Relaxed structures from a DFT study of SiCl3F adsorbed on Si-terminated NbSi2(10-12)

They can include metastable forms and reference structures, such as a clean host or a free molecule. Learned potentials proposed many of the starting structures, and made any amorphous part.

A slab (Cl3FNb27Si61), relaxed in rev-vdW-DF2 with the first 45 atoms held:
92
Lattice="14.3393 0 0 -4.658 10.7008 0 0 0 25" pbc="T T F"
Si 10.837 1.617 6
Si 6.56 2.243 6.037
Si -0.275 5.184 6
Si 9.787 5.81 6.037
Si 2.952 8.751 6
Si -1.325 9.377 6.037
Si 13.782 0.504 6.487
Si 2.67 4.071 6.487
Si 5.897 7.638 6.487
Nb 8.364 0.541 6.881
Si 4.105 1.081 6.863
Nb 11.592 4.108 6.881
Si 7.332 4.648 6.863
Nb 0.479 7.674 6.881
Si 10.559 8.215 6.863
Nb 0.284 2.986 7.313
Nb 3.511 6.553 7.313
Nb 6.738 10.12 7.313
Nb 1.702 0.082 7.744
Nb 4.929 3.648 7.744
Nb 8.156 7.215 7.744
Si 9.119 3.031 7.763
Si -1.993 6.598 7.763
Si 1.234 10.165 7.763
Si 12.238 1.901 8.138
Si 1.126 5.468 8.138
Si 4.353 9.035 8.138
Si 6.803 2.023 8.588
Si 2.526 2.649 8.626
Si 10.03 5.59 8.588
Si 5.753 6.216 8.626
Si -1.082 9.157 8.588
Si 8.981 9.783 8.626
Si 9.748 0.911 9.076
Si -1.364 4.478 9.076
Si 1.863 8.045 9.076
Nb 4.331 0.947 9.47
Si 0.071 1.487 9.451
Nb 7.558 4.514 9.47
Si 3.298 5.054 9.451
Nb 10.785 8.081 9.47
Si 6.525 8.621 9.451
Nb 10.589 3.393 9.901
Nb -0.523 6.96 9.901
Nb 2.704 10.526 9.901
Nb 12.006 0.493 10.31
Si 5.085 3.424 10.323
Nb 0.894 4.061 10.307
Si 8.312 6.992 10.323
Nb 4.121 7.628 10.31
Si -2.8 10.558 10.323
Si 8.221 2.304 10.712
Si 11.448 5.871 10.713
Si 0.335 9.437 10.712
Si 12.835 3.069 11.181
Si 1.723 6.635 11.179
Si 4.95 10.204 11.182
Si 2.726 2.431 11.256
Si 5.953 5.998 11.255
Si 9.181 9.565 11.257
Si 5.707 1.326 11.71
Si 8.935 4.893 11.71
Si -2.178 8.46 11.711
Nb 0.31 1.384 12.034
Nb 3.538 4.952 12.034
Nb 6.764 8.518 12.036
Si 10.463 1.902 12.216
Si -0.651 5.468 12.217
Si 2.577 9.036 12.216
Nb 3.357 0.204 12.409
Nb 6.584 3.771 12.41
Nb 9.811 7.338 12.41
Si 12.27 0.228 12.947
Nb 7.966 0.887 12.867
Si 1.155 3.798 12.938
Nb 11.194 4.454 12.867
Si 4.382 7.361 12.947
Nb 0.081 8.021 12.867
Si 4.203 2.637 13.209
Si 7.429 6.204 13.208
Si -3.682 9.772 13.209
Si 12.815 2.605 13.576
Si 8.919 3.297 13.606
Si 1.709 6.177 13.573
Si -2.192 6.864 13.608
Si 4.927 9.736 13.577
Si 1.033 10.431 13.607
F 0.038 4.508 16.413
Cl 0.925 1.699 16.5
Cl 2.967 4.332 16.652
Si 1.131 3.614 17.143
Cl 0.823 3.74 19.141

A slab (Cl3FNb27Si61), relaxed in rev-vdW-DF2 with the first 45 atoms held:
92
Lattice="14.3393 0 0 -4.658 10.7008 0 0 0 25" pbc="T T F"
Si 10.837 1.617 6
Si 6.56 2.243 6.037
Si -0.275 5.184 6
Si 9.787 5.81 6.037
Si 2.952 8.751 6
Si -1.325 9.377 6.037
Si 13.782 0.504 6.487
Si 2.67 4.071 6.487
Si 5.897 7.638 6.487
Nb 8.364 0.541 6.881
Si 4.105 1.081 6.863
Nb 11.592 4.108 6.881
Si 7.332 4.648 6.863
Nb 0.479 7.674 6.881
Si 10.559 8.215 6.863
Nb 0.284 2.986 7.313
Nb 3.511 6.553 7.313
Nb 6.738 10.12 7.313
Nb 1.702 0.082 7.744
Nb 4.929 3.648 7.744
Nb 8.156 7.215 7.744
Si 9.119 3.031 7.763
Si -1.993 6.598 7.763
Si 1.234 10.165 7.763
Si 12.238 1.901 8.138
Si 1.126 5.468 8.138
Si 4.353 9.035 8.138
Si 6.803 2.023 8.588
Si 2.526 2.649 8.626
Si 10.03 5.59 8.588
Si 5.753 6.216 8.626
Si -1.082 9.157 8.588
Si 8.981 9.783 8.626
Si 9.748 0.911 9.076
Si -1.364 4.478 9.076
Si 1.863 8.045 9.076
Nb 4.331 0.947 9.47
Si 0.071 1.487 9.451
Nb 7.558 4.514 9.47
Si 3.298 5.054 9.451
Nb 10.785 8.081 9.47
Si 6.525 8.621 9.451
Nb 10.589 3.393 9.901
Nb -0.523 6.96 9.901
Nb 2.704 10.526 9.901
Nb 12.006 0.493 10.31
Si 5.085 3.424 10.323
Nb 0.894 4.061 10.307
Si 8.312 6.992 10.323
Nb 4.121 7.628 10.31
Si -2.801 10.558 10.323
Si 8.221 2.304 10.712
Si 11.448 5.871 10.712
Si 0.336 9.437 10.712
Si 12.835 3.069 11.18
Si 1.723 6.634 11.176
Si 4.95 10.204 11.182
Si 2.724 2.431 11.258
Si 5.953 5.998 11.256
Si 9.18 9.565 11.258
Si 5.709 1.325 11.709
Si 8.935 4.893 11.71
Si -2.178 8.46 11.71
Nb 0.31 1.384 12.034
Nb 3.537 4.951 12.034
Nb 6.764 8.518 12.036
Si 10.463 1.902 12.217
Si -0.65 5.469 12.218
Si 2.577 9.037 12.217
Nb 3.358 0.203 12.408
Nb 6.584 3.771 12.409
Nb 9.811 7.338 12.41
Si 12.268 0.229 12.947
Nb 7.966 0.887 12.867
Si 1.152 3.801 12.939
Nb 11.194 4.454 12.867
Si 4.381 7.362 12.947
Nb 0.082 8.022 12.866
Si 4.208 2.636 13.207
Si 7.429 6.204 13.208
Si -3.681 9.773 13.21
Si 12.821 2.609 13.576
Si 8.92 3.298 13.607
Si 1.717 6.187 13.571
Si -2.193 6.866 13.608
Si 4.928 9.737 13.578
Si 1.033 10.433 13.608
Cl 1.518 1.807 16.416
Cl 3.264 4.641 16.612
Cl -0.07 4.728 16.694
Si 1.583 3.671 17.215
F 1.622 3.544 18.796

A slab (Cl3FNb27Si61), relaxed in rev-vdW-DF2 with the first 45 atoms held:
92
Lattice="14.3393 0 0 -4.658 10.7008 0 0 0 25" pbc="T T F"
Si 10.837 1.617 6
Si 6.56 2.243 6.037
Si -0.275 5.184 6
Si 9.787 5.81 6.037
Si 2.952 8.751 6
Si -1.325 9.377 6.037
Si 13.782 0.504 6.487
Si 2.67 4.071 6.487
Si 5.897 7.638 6.487
Nb 8.364 0.541 6.881
Si 4.105 1.081 6.863
Nb 11.592 4.108 6.881
Si 7.332 4.648 6.863
Nb 0.479 7.674 6.881
Si 10.559 8.215 6.863
Nb 0.284 2.986 7.313
Nb 3.511 6.553 7.313
Nb 6.738 10.12 7.313
Nb 1.702 0.082 7.744
Nb 4.929 3.648 7.744
Nb 8.156 7.215 7.744
Si 9.119 3.031 7.763
Si -1.993 6.598 7.763
Si 1.234 10.165 7.763
Si 12.238 1.901 8.138
Si 1.126 5.468 8.138
Si 4.353 9.035 8.138
Si 6.803 2.023 8.588
Si 2.526 2.649 8.626
Si 10.03 5.59 8.588
Si 5.753 6.216 8.626
Si -1.082 9.157 8.588
Si 8.981 9.783 8.626
Si 9.748 0.911 9.076
Si -1.364 4.478 9.076
Si 1.863 8.045 9.076
Nb 4.331 0.947 9.47
Si 0.071 1.487 9.451
Nb 7.558 4.514 9.47
Si 3.298 5.054 9.451
Nb 10.785 8.081 9.47
Si 6.525 8.621 9.451
Nb 10.589 3.393 9.901
Nb -0.523 6.96 9.901
Nb 2.704 10.526 9.901
Nb 12.006 0.493 10.309
Si 5.085 3.425 10.323
Nb 0.894 4.061 10.31
Si 8.312 6.992 10.324
Nb 4.121 7.627 10.31
Si -2.8 10.558 10.323
Si 8.221 2.304 10.713
Si 11.448 5.871 10.713
Si 0.335 9.438 10.712
Si 12.836 3.067 11.171
Si 1.723 6.636 11.182
Si 4.951 10.204 11.182
Si 2.726 2.431 11.256
Si 5.953 5.998 11.257
Si 9.18 9.564 11.257
Si 5.708 1.326 11.71
Si 8.936 4.893 11.708
Si -2.177 8.459 11.71
Nb 0.311 1.383 12.034
Nb 3.536 4.95 12.036
Nb 6.764 8.518 12.036
Si 10.463 1.9 12.217
Si -0.65 5.469 12.218
Si 2.577 9.036 12.216
Nb 3.357 0.204 12.41
Nb 6.584 3.771 12.409
Nb 9.812 7.338 12.412
Si 12.268 0.229 12.944
Nb 7.967 0.887 12.867
Si 1.152 3.795 12.948
Nb 11.195 4.455 12.865
Si 4.382 7.359 12.945
Nb 0.082 8.021 12.867
Si 4.203 2.637 13.208
Si 7.432 6.204 13.207
Si -3.682 9.772 13.21
Si 12.831 2.616 13.557
Si 8.918 3.3 13.603
Si 1.699 6.169 13.578
Si -2.193 6.867 13.607
Si 4.923 9.731 13.576
Si 1.034 10.431 13.607
Cl 10.865 1.445 16.612
F 11.612 4.301 16.748
Cl -0.353 2.566 17.017
Si 12.021 2.914 17.407
Cl 11.714 3.05 19.406

A slab (Cl3FNb27Si61), relaxed in rev-vdW-DF2 with the first 45 atoms held:
92
Lattice="14.3393 0 0 -4.658 10.7008 0 0 0 25" pbc="T T F"
Si 10.837 1.617 6
Si 6.56 2.243 6.037
Si -0.275 5.184 6
Si 9.787 5.81 6.037
Si 2.952 8.751 6
Si -1.325 9.377 6.037
Si 13.782 0.504 6.487
Si 2.67 4.071 6.487
Si 5.897 7.638 6.487
Nb 8.364 0.541 6.881
Si 4.105 1.081 6.863
Nb 11.592 4.108 6.881
Si 7.332 4.648 6.863
Nb 0.479 7.674 6.881
Si 10.559 8.215 6.863
Nb 0.284 2.986 7.313
Nb 3.511 6.553 7.313
Nb 6.738 10.12 7.313
Nb 1.702 0.082 7.744
Nb 4.929 3.648 7.744
Nb 8.156 7.215 7.744
Si 9.119 3.031 7.763
Si -1.993 6.598 7.763
Si 1.234 10.165 7.763
Si 12.238 1.901 8.138
Si 1.126 5.468 8.138
Si 4.353 9.035 8.138
Si 6.803 2.023 8.588
Si 2.526 2.649 8.626
Si 10.03 5.59 8.588
Si 5.753 6.216 8.626
Si -1.082 9.157 8.588
Si 8.981 9.783 8.626
Si 9.748 0.911 9.076
Si -1.364 4.478 9.076
Si 1.863 8.045 9.076
Nb 4.331 0.947 9.47
Si 0.071 1.487 9.451
Nb 7.558 4.514 9.47
Si 3.298 5.054 9.451
Nb 10.785 8.081 9.47
Si 6.525 8.621 9.451
Nb 10.589 3.393 9.901
Nb -0.523 6.96 9.901
Nb 2.704 10.526 9.901
Nb 12.006 0.494 10.31
Si 5.086 3.424 10.323
Nb 0.893 4.061 10.309
Si 8.312 6.991 10.324
Nb 4.121 7.628 10.307
Si -2.801 10.558 10.324
Si 8.22 2.304 10.713
Si 11.448 5.871 10.712
Si 0.335 9.438 10.712
Si 2.723 2.429 11.249
Si 12.835 3.07 11.182
Si 1.722 6.636 11.181
Si 4.95 10.203 11.184
Si 5.953 5.998 11.256
Si 9.179 9.565 11.257
Si 5.708 1.325 11.712
Si 8.935 4.893 11.71
Si -2.176 8.459 11.71
Nb 0.31 1.384 12.036
Nb 3.536 4.951 12.031
Nb 6.763 8.516 12.037
Si 10.462 1.901 12.215
Si -0.65 5.468 12.215
Si 2.575 9.037 12.215
Nb 3.357 0.204 12.41
Nb 6.583 3.771 12.411
Nb 9.812 7.338 12.41
Si 12.267 0.226 12.946
Nb 7.967 0.886 12.867
Si 1.159 3.798 12.944
Nb 11.193 4.454 12.867
Si 4.375 7.359 12.941
Nb 0.082 8.021 12.868
Si 4.191 2.641 13.2
Si 7.431 6.205 13.208
Si -3.681 9.772 13.208
Si 12.813 2.602 13.577
Si 8.921 3.295 13.604
Si 1.711 6.176 13.577
Si -2.192 6.864 13.606
Si 4.921 9.728 13.579
Si 1.034 10.432 13.61
Cl 5.169 6.598 16.529
Cl 6.09 3.388 16.552
Cl 2.852 4.195 16.604
Si 4.718 4.734 17.199
F 4.744 4.758 18.785

A slab (Cl3FNb27Si61), relaxed in rev-vdW-DF2 with the first 45 atoms held:
92
Lattice="14.3393 0 0 -4.658 10.7008 0 0 0 25" pbc="T T F"
Si 10.837 1.617 6
Si 6.56 2.243 6.037
Si -0.275 5.184 6
Si 9.787 5.81 6.037
Si 2.952 8.751 6
Si -1.325 9.377 6.037
Si 13.782 0.504 6.487
Si 2.67 4.071 6.487
Si 5.897 7.638 6.487
Nb 8.364 0.541 6.881
Si 4.105 1.081 6.863
Nb 11.592 4.108 6.881
Si 7.332 4.648 6.863
Nb 0.479 7.674 6.881
Si 10.559 8.215 6.863
Nb 0.284 2.986 7.313
Nb 3.511 6.553 7.313
Nb 6.738 10.12 7.313
Nb 1.702 0.082 7.744
Nb 4.929 3.648 7.744
Nb 8.156 7.215 7.744
Si 9.119 3.031 7.763
Si -1.993 6.598 7.763
Si 1.234 10.165 7.763
Si 12.238 1.901 8.138
Si 1.126 5.468 8.138
Si 4.353 9.035 8.138
Si 6.803 2.023 8.588
Si 2.526 2.649 8.626
Si 10.03 5.59 8.588
Si 5.753 6.216 8.626
Si -1.082 9.157 8.588
Si 8.981 9.783 8.626
Si 9.748 0.911 9.076
Si -1.364 4.478 9.076
Si 1.863 8.045 9.076
Nb 4.331 0.947 9.47
Si 0.071 1.487 9.451
Nb 7.558 4.514 9.47
Si 3.298 5.054 9.451
Nb 10.785 8.081 9.47
Si 6.525 8.621 9.451
Nb 10.589 3.393 9.901
Nb -0.523 6.96 9.901
Nb 2.704 10.526 9.901
Nb 12.006 0.494 10.308
Si 5.085 3.425 10.323
Nb 0.894 4.061 10.31
Si 8.312 6.991 10.323
Nb 4.121 7.627 10.31
Si -2.8 10.558 10.323
Si 8.221 2.304 10.712
Si 11.448 5.87 10.712
Si 0.336 9.438 10.712
Si 12.835 3.068 11.18
Si 1.723 6.637 11.182
Si 4.95 10.203 11.181
Si 2.726 2.431 11.256
Si 5.953 5.998 11.257
Si 9.18 9.565 11.256
Si 5.708 1.326 11.71
Si 8.935 4.893 11.71
Si -2.177 8.459 11.709
Nb 0.31 1.384 12.034
Nb 3.537 4.951 12.036
Nb 6.764 8.518 12.034
Si 10.462 1.902 12.217
Si -0.651 5.469 12.216
Si 2.578 9.036 12.216
Nb 3.357 0.204 12.409
Nb 6.584 3.771 12.41
Nb 9.811 7.338 12.409
Si 12.266 0.231 12.938
Nb 7.967 0.887 12.867
Si 1.155 3.794 12.947
Nb 11.194 4.454 12.867
Si 4.385 7.362 12.947
Nb 0.081 8.021 12.867
Si 4.202 2.637 13.208
Si 7.43 6.205 13.208
Si -3.681 9.771 13.207
Si 12.82 2.609 13.575
Si 8.92 3.298 13.608
Si 1.7 6.169 13.577
Si -2.194 6.865 13.607
Si 4.932 9.741 13.577
Si 1.034 10.431 13.606
F 11.234 0.843 16.467
Cl 7.523 8.754 16.468
Cl -0.169 0.725 16.638
Si 7.703 10.656 17.152
Cl 12.098 0.028 19.159
